Relaxed structures from a DFT study of an O vacancy near the interface of SiO2 on the polar faces of 4H-SiC

They can include metastable forms and reference structures, such as a clean host or a free molecule. Learned potentials proposed many of the starting structures, and made any amorphous part.

A periodic cell (C182H16O125Si240, charge -2), relaxed in HSE06:
563
Lattice="10.6704 11.089 0 -11.524 11.089 0 -0.8096 0.6209 25.9901" pbc="T T T"
C 3.638 15.694 0.499
C 4.046 4.649 0.563
C 2.734 18.702 0.646
C -4.94 6.847 0.714
C 6.137 6.861 0.7
C 3.142 7.614 0.698
C -2.829 9.038 0.716
C 8.259 9.116 0.736
C -6.577 12.731 0.676
C 4.513 12.69 0.658
C 0.528 16.397 0.726
C 1.906 2.414 0.794
C -1.075 3.101 0.78
C -1.886 6.106 0.806
C -5.794 9.812 0.796
C 2.324 10.55 0.79
C -8.775 10.57 0.778
C -0.674 11.205 0.789
C 10.461 11.279 0.785
C -3.558 12.134 0.761
C 1.463 13.466 0.775
C -1.509 14.146 0.807
C 6.622 14.939 0.774
C -4.492 14.987 0.8
C -2.354 17.185 0.781
C -0.254 19.413 0.806
C 1.048 5.377 0.914
C 0.184 8.303 0.859
C 5.319 9.789 0.86
C 7.52 11.915 0.879
Si 3.211 13.962 1.238
Si 2.322 16.925 1.168
Si 2.717 5.849 1.256
Si 4.874 8.033 1.339
Si -6.221 8.076 1.339
Si -4.063 10.329 1.29
Si 6.2 13.202 1.32
Si -7.885 14.021 1.261
Si 5.324 16.187 1.288
Si -5.795 16.255 1.288
Si -3.712 18.438 1.278
Si 0.654 3.704 1.377
Si -2.341 4.347 1.358
Si -3.23 7.323 1.357
Si 1.893 8.805 1.39
Si -1.111 9.496 1.4
Si 4.039 11.016 1.389
Si -7.056 11.054 1.374
Si 1.038 11.742 1.394
Si -10.041 11.797 1.411
Si -4.922 13.28 1.37
Si 0.179 14.67 1.393
Si -2.795 15.431 1.387
Si -0.67 17.697 1.423
Si 1.464 19.919 1.351
Si -1.536 20.65 1.379
Si -1.466 1.412 1.453
Si -0.154 6.555 1.454
Si 6.991 10.251 1.539
Si -1.889 12.458 1.517
C 2.327 16.925 3.124
C 2.8 5.857 3.226
C -3.223 7.326 3.244
C -6.219 8.07 3.224
C -4.064 10.315 3.208
C 6.188 13.216 3.228
C -7.893 13.994 3.194
C 3.203 13.977 3.168
C -5.783 16.202 3.223
C 5.308 16.19 3.192
C -3.641 18.422 3.217
C 1.481 19.898 3.239
C 0.627 3.611 3.289
C -2.353 4.373 3.251
C -0.232 6.598 3.339
C 4.881 8.068 3.258
C 1.907 8.809 3.277
C -1.102 9.531 3.284
C -7.057 11.04 3.256
C 4.04 11.029 3.272
C -10.04 11.769 3.287
C 1.044 11.756 3.277
C 9.18 12.496 3.319
C -4.922 13.246 3.258
C 0.199 14.7 3.272
C -2.778 15.455 3.266
C -0.649 17.672 3.282
C -1.515 20.636 3.266
C 7.021 10.265 3.366
C -1.918 12.483 3.352
Si 2.348 4.143 3.842
Si -3.649 5.596 3.846
Si -4.503 8.573 3.838
Si 4.9 14.461 3.829
Si 1.923 15.209 3.819
Si -4.081 16.697 3.843
Si 4.027 17.423 3.815
Si 1.071 18.163 3.842
Si 0.214 1.915 3.921
Si -0.637 4.86 3.891
Si 4.468 6.341 3.869
Si 1.504 7.063 3.877
Si -1.511 7.807 3.905
Si 6.583 8.529 3.898
Si -7.487 9.311 3.866
Si 3.614 9.293 3.89
Si 0.62 10.023 3.896
Si -2.37 10.755 3.909
Si 8.739 10.771 3.922
Si -5.349 11.526 3.869
Si 5.739 11.514 3.907
Si -8.329 12.283 3.871
Si 2.762 12.26 3.865
Si -0.212 12.986 3.927
Si -3.221 13.733 3.894
Si 7.886 13.734 3.877
Si -6.206 14.491 3.856
Si -1.075 15.942 3.885
Si -1.949 18.908 3.875
Si 0.199 21.129 3.885
C -3.652 5.599 5.746
C -4.507 8.569 5.741
C 4.894 14.467 5.739
C 1.924 15.214 5.734
C 4.031 17.431 5.724
C 1.072 18.164 5.743
C 0.204 1.898 5.806
C 2.349 4.125 5.762
C -0.653 4.852 5.783
C 4.472 6.347 5.776
C 1.498 7.078 5.779
C -1.518 7.817 5.793
C 6.593 8.549 5.787
C -7.486 9.306 5.764
C 3.613 9.304 5.79
C 0.621 10.033 5.793
C -2.374 10.761 5.792
C 8.736 10.765 5.801
C -5.351 11.51 5.764
C 5.74 11.513 5.79
C -8.333 12.265 5.776
C 2.759 12.262 5.771
C -0.222 12.99 5.803
C -3.222 13.727 5.779
C 7.874 13.726 5.77
C -6.204 14.473 5.764
C -1.074 15.944 5.77
C -4.07 16.69 5.751
C -1.935 18.905 5.77
C 0.202 21.122 5.782
Si 0.644 3.632 6.382
Si -2.363 4.365 6.369
Si 2.771 5.846 6.393
Si -0.214 6.582 6.373
Si -3.232 7.331 6.363
Si -6.21 8.068 6.365
Si 4.889 8.063 6.401
Si -9.186 8.8 6.385
Si 1.91 8.798 6.401
Si -1.088 9.535 6.406
Si -4.081 10.281 6.397
Si 7.021 10.276 6.403
Si -7.057 11.03 6.392
Si 4.037 11.026 6.405
Si -10.038 11.763 6.404
Si 1.057 11.759 6.407
Si -1.943 12.489 6.386
Si 9.159 12.493 6.39
Si -4.935 13.232 6.38
Si 6.167 13.232 6.382
Si -7.905 13.987 6.396
Si 3.193 13.981 6.381
Si 0.218 14.722 6.375
Si -2.79 15.456 6.37
Si -5.782 16.204 6.372
Si 5.309 16.199 6.351
Si 2.34 16.934 6.374
Si -0.64 17.674 6.362
Si -3.65 18.413 6.375
Si -1.506 20.626 6.401
C -5.368 5.114 8.24
C -3.236 7.335 8.243
C -0.634 17.675 8.245
C 0.647 3.631 8.267
C -2.365 4.361 8.254
C 2.764 5.844 8.297
C -0.211 6.585 8.256
C -6.209 8.066 8.265
C 4.889 8.068 8.293
C -9.186 8.8 8.28
C 1.909 8.801 8.294
C -1.084 9.54 8.293
C -4.081 10.282 8.292
C 7.019 10.284 8.298
C -7.058 11.023 8.292
C 4.037 11.025 8.302
C -10.04 11.763 8.299
C 1.055 11.763 8.299
C -1.944 12.483 8.261
C 9.153 12.487 8.265
C -4.937 13.217 8.267
C 6.159 13.222 8.267
C -7.904 13.977 8.298
C 3.192 13.978 8.284
C 0.223 14.721 8.257
C -2.786 15.449 8.254
C -5.787 16.202 8.259
C 2.337 16.934 8.276
C -3.652 18.422 8.252
C -1.507 20.628 8.289
Si -1.932 6.118 8.824
Si -1.479 14.197 8.846
Si -4.526 14.948 8.839
Si 6.569 14.952 8.834
Si -2.354 17.205 8.827
Si -1.053 3.111 8.85
Si 1.056 5.349 8.912
Si -4.932 6.833 8.884
Si -7.905 7.569 8.911
Si 3.191 7.568 8.925
Si 0.2 8.303 8.903
Si -2.799 9.047 8.903
Si -5.786 9.786 8.92
Si 5.313 9.788 8.929
Si -8.762 10.526 8.914
Si 2.334 10.525 8.919
Si -11.757 11.271 8.907
Si -0.662 11.269 8.908
Si -3.646 12.009 8.915
Si 7.452 12.012 8.917
Si -6.636 12.743 8.942
Si 4.461 12.745 8.939
Si -9.61 13.495 8.926
Si 1.488 13.494 8.919
Si -7.484 15.7 8.922
Si 3.611 15.701 8.91
Si 0.63 16.44 8.903
Si -5.353 17.922 8.896
Si -0.224 19.393 8.899
Si -3.222 20.137 8.905
C -1.042 3.096 10.712
C -1.934 6.123 10.674
C -1.467 14.183 10.708
C -4.536 14.936 10.691
C 6.558 14.94 10.686
C -2.355 17.21 10.676
C 1.054 5.344 10.824
C -4.931 6.832 10.783
C -7.902 7.57 10.818
C 3.195 7.57 10.829
C 0.194 8.297 10.794
C -2.802 9.046 10.798
C -5.786 9.785 10.827
C 5.313 9.788 10.831
C -8.767 10.526 10.805
C 2.329 10.527 10.806
C -11.763 11.277 10.801
C -0.667 11.276 10.8
C -3.643 12.012 10.828
C 7.454 12.015 10.829
C -9.613 13.501 10.834
C 1.485 13.502 10.826
C -7.481 15.699 10.831
C 3.614 15.701 10.819
C 0.628 16.435 10.815
C -5.353 17.92 10.792
C -0.229 19.386 10.792
C -3.224 20.136 10.8
C -6.64 12.74 10.873
C 4.456 12.744 10.868
Si -2.363 4.357 11.089
Si -2.787 15.444 11.09
Si -5.325 5.095 11.383
Si -0.257 6.562 11.394
Si -3.214 7.3 11.383
Si -9.197 8.802 11.416
Si 1.898 8.801 11.415
Si -1.084 9.544 11.391
Si -4.076 10.281 11.438
Si 7.024 10.282 11.437
Si -10.05 11.767 11.406
Si 1.046 11.768 11.4
Si -1.936 12.515 11.45
Si 6.181 13.257 11.448
Si 0.18 14.714 11.448
Si -5.748 16.182 11.389
Si 2.34 16.935 11.445
Si -0.68 17.652 11.393
Si -3.637 18.389 11.387
Si -1.507 20.634 11.393
Si -1.508 1.429 11.452
Si 0.605 3.624 11.454
Si 2.767 5.846 11.452
Si -6.195 8.062 11.459
Si 4.904 8.063 11.462
Si -7.074 10.999 11.479
Si 4.023 11.002 11.474
Si -4.915 13.254 11.452
Si -7.92 13.992 11.5
Si 3.176 13.995 11.493
C -2.358 4.338 12.813
C -2.783 15.427 12.813
C -5.28 5.083 13.264
C -0.286 6.532 13.295
C -3.197 7.269 13.279
C -9.217 8.798 13.292
C 1.877 8.798 13.288
C -1.083 9.558 13.261
C -4.078 10.28 13.327
C 7.023 10.28 13.324
C -10.047 11.768 13.264
C 1.048 11.77 13.256
C -5.703 16.171 13.268
C -0.71 17.621 13.295
C -3.62 18.358 13.282
C -1.506 20.648 13.263
C -1.514 1.454 13.43
C 0.564 3.627 13.407
C 2.786 5.861 13.356
C -6.179 8.056 13.402
C 4.921 8.057 13.402
C -7.078 10.981 13.404
C 4.018 10.983 13.393
C -1.943 12.541 13.427
C -4.902 13.267 13.387
C 6.194 13.268 13.381
C 0.137 14.718 13.399
C 2.358 16.95 13.35
C -7.94 14.011 13.464
C 3.155 14.014 13.455
Si -0.903 4.793 13.84
Si -3.459 5.437 13.786
Si -1.502 7.814 13.841
Si -1.329 15.883 13.838
Si -3.883 16.526 13.788
Si -1.926 18.904 13.842
Si -2.741 2.882 13.871
Si -6.543 6.3 13.914
Si 4.556 6.3 13.916
Si 1.42 7.073 13.888
Si -10.479 10.048 13.881
Si 0.616 10.047 13.87
Si -2.369 10.773 13.928
Si 8.73 10.776 13.926
Si 2.733 12.239 13.948
Si -3.167 13.971 13.872
Si 0.996 18.162 13.888
Si 0.225 1.875 13.989
Si 2.247 4.197 14.033
Si -4.435 8.525 13.953
Si 6.666 8.527 13.955
Si -7.541 9.216 14.034
Si 3.556 9.219 14.021
Si -5.356 11.517 13.966
Si 5.741 11.516 13.953
Si -8.364 12.237 13.962
Si -0.205 12.966 13.977
Si -6.174 14.506 13.961
Si 4.92 14.506 13.954
Si 1.818 15.289 14.03
C -2.378 4.408 15.129
C -2.8 15.497 15.129
H 1.256 7.149 15.334
H 0.839 18.232 15.335
O -6.31 6.167 15.544
O 4.795 6.168 15.544
O -1.562 7.939 15.471
O -10.43 10.215 15.526
O 0.662 10.218 15.513
O -1.982 19.033 15.473
O 0.427 1.66 15.65
O 1.99 4.485 15.645
O -4.112 8.555 15.585
O 6.993 8.56 15.585
O 3.327 8.947 15.637
O -2.366 10.503 15.559
O 8.735 10.511 15.556
O -5.468 11.517 15.583
O 5.625 11.507 15.566
O -8.576 12.114 15.593
O 2.518 12.122 15.577
O -0.008 12.756 15.637
O -6.01 14.726 15.591
O 5.078 14.723 15.584
O 1.554 15.585 15.644
O -7.769 8.942 15.655
Si -2.618 8.992 16.123
Si -3.037 20.091 16.121
H -2.396 4.448 16.214
Si -10.001 11.633 16.219
Si 1.091 11.64 16.192
H -2.816 15.538 16.214
Si -6.342 16.012 16.514
Si 4.745 16.007 16.51
H -0.713 1.779 17.065
Si 2.394 5.141 17.076
O 2.439 6.754 17.064
Si 3.07 8.248 17.09
Si -8.035 8.257 17.116
Si -5.323 11.837 17.145
Si 5.771 11.832 17.124
H -1.143 12.852 17.073
Si 1.958 16.234 17.08
O 2.009 17.848 17.084
O -4.088 12.858 17.313
O 7 12.858 17.29
O -7.652 15.668 17.392
O 3.434 15.665 17.388
O -4.849 5.28 17.651
O -2.37 8.919 17.69
O -6.654 12.562 17.728
O 4.435 12.559 17.692
O -5.264 16.383 17.651
O -2.784 20.032 17.689
O -6.592 8.207 17.828
O 4.525 8.183 17.776
O -9.888 11.493 17.82
O 1.197 11.502 17.788
O -1.108 1.534 17.909
O -5.057 10.413 17.88
O 6.039 10.41 17.86
O -1.525 12.63 17.931
O 2.059 9.099 18.021
O -9.042 9.102 18.06
O 1.489 4.602 18.294
O 1.057 15.691 18.306
Si -2.933 13.241 18.374
Si 8.153 13.224 18.359
O -2.427 3.757 18.492
O -2.826 14.861 18.493
Si 5.553 9.07 18.634
O -2.184 6.459 18.721
Si -5.542 9.084 18.672
O -2.609 17.551 18.665
Si -2.734 7.97 18.943
Si -9.633 10.324 18.945
Si 1.425 10.311 18.886
Si -3.147 19.06 18.924
O -4.756 19.179 19.049
O -4.343 8.073 19.055
Si -6.987 13.322 19.126
Si 4.088 13.299 19.094
Si -5.252 5.025 19.242
O 2.529 13.69 19.215
Si -5.658 16.136 19.246
O -8.541 13.723 19.257
O -6.046 14.581 19.391
O 5.018 14.562 19.388
Si -2.438 5.042 19.482
Si -2.844 16.156 19.467
Si 1.859 3.727 19.625
O 0.004 10.005 19.569
Si 1.435 14.795 19.619
O 7.719 12.498 19.735
H -6.708 17.03 19.722
H 4.371 17.012 19.716
O -0.362 21.103 19.675
O -3.366 12.548 19.767
O 4.799 9.549 19.962
O -6.232 9.577 20.033
O 0.499 2.969 20.072
O -3.912 5.205 20.129
O 2.434 10.659 20.114
O -4.311 16.317 20.124
O -8.589 10.668 20.155
O 4.482 12.229 20.22
O 0.08 14.092 20.151
O -2.442 19.611 20.248
O -2.07 8.581 20.264
O -6.575 12.269 20.265
O -1.351 4.781 20.634
Si 3.976 10.758 20.619
O -1.742 15.939 20.619
Si -7.049 10.796 20.691
O 2.372 4.692 20.841
Si -1.016 9.687 20.782
O 2.006 15.718 20.846
Si -1.439 20.731 20.826
Si -0.526 3.506 21.216
Si 8.195 12.184 21.244
O 9.188 10.902 21.28
O -1.857 10.977 21.274
Si -2.858 12.25 21.267
Si -0.95 14.681 21.269
O -1.566 2.371 21.679
O -1.99 13.547 21.714
O 0.904 6.636 21.81
O 0.646 17.75 21.759
O -0.187 9.049 22.007
O 6.84 11.979 22.126
O -0.657 20.062 22.078
Si 1.583 5.207 22.188
O 4.364 10.694 22.175
O -6.608 10.759 22.248
O -4.172 12.023 22.194
Si 1.24 16.295 22.164
O 0.428 4.067 22.388
O -0.009 15.275 22.46
Si 0.09 7.654 22.768
Si -0.232 18.67 22.766
Si 5.571 11.4 22.995
O -1.366 6.98 23.095
Si -5.467 11.577 23.088
O -1.557 17.828 23.189
O 2.421 5.467 23.526
O 2.136 16.492 23.491
O 4.859 12.508 23.924
O -6.21 12.767 23.855
O 6.183 10.264 23.971
O -2.881 4.667 24.146
O 0.936 7.895 24.121
O -2.706 15.535 24.127
O 0.716 18.9 24.061
O 3.752 14.716 24.236
O -6.034 5.984 24.315
Si -1.825 5.968 24.253
O 3.675 7.82 24.271
O -7.183 8.18 24.294
O -4.447 8.252 24.302
O -8.852 10.04 24.328
O -4.941 10.657 24.293
O 8.731 10.733 24.33
O -11.073 11.482 24.334
O -1.753 13.12 24.339
O -7.622 14.768 24.251
O -1.353 2.291 24.353
O 2.348 10 24.388
O -2.397 10.39 24.357
O 0.008 11.242 24.37
O -8.772 12.558 24.355
O 2.249 12.579 24.366
O -6.479 16.922 24.359
Si 5.367 7.48 24.545
Si -1.974 16.965 24.484
O -0.617 4.91 24.594
Si 3.591 5.196 24.643
Si 3.282 16.193 24.607
Si -5.799 7.505 24.841
Si 2.321 8.429 24.823
Si -8.691 8.514 24.788
Si 3.687 13.214 24.77
Si -7.414 13.31 24.78
Si -0.982 0.818 24.923
Si -1.724 3.739 24.932
Si -3.79 9.679 24.854
Si 1.517 11.25 24.934
Si -9.593 11.321 24.928
Si -1.457 11.626 24.919
Si 7.301 10.581 25.08
Si -2.719 14.203 25.079
O -0.568 16.754 25.312
O -3.017 17.874 25.33
O -2.425 6.95 25.393
O -4.049 13.208 25.376
O 6.956 12.18 25.491
H 1.055 3.048 25.687
H -4.791 4.472 25.669
H -6.632 10.446 25.693
H 0.572 14.084 25.67
H -5.294 15.621 25.694
H -1.099 20.004 25.7
H -0.63 8.851 25.758
H 4.577 10.421 25.757
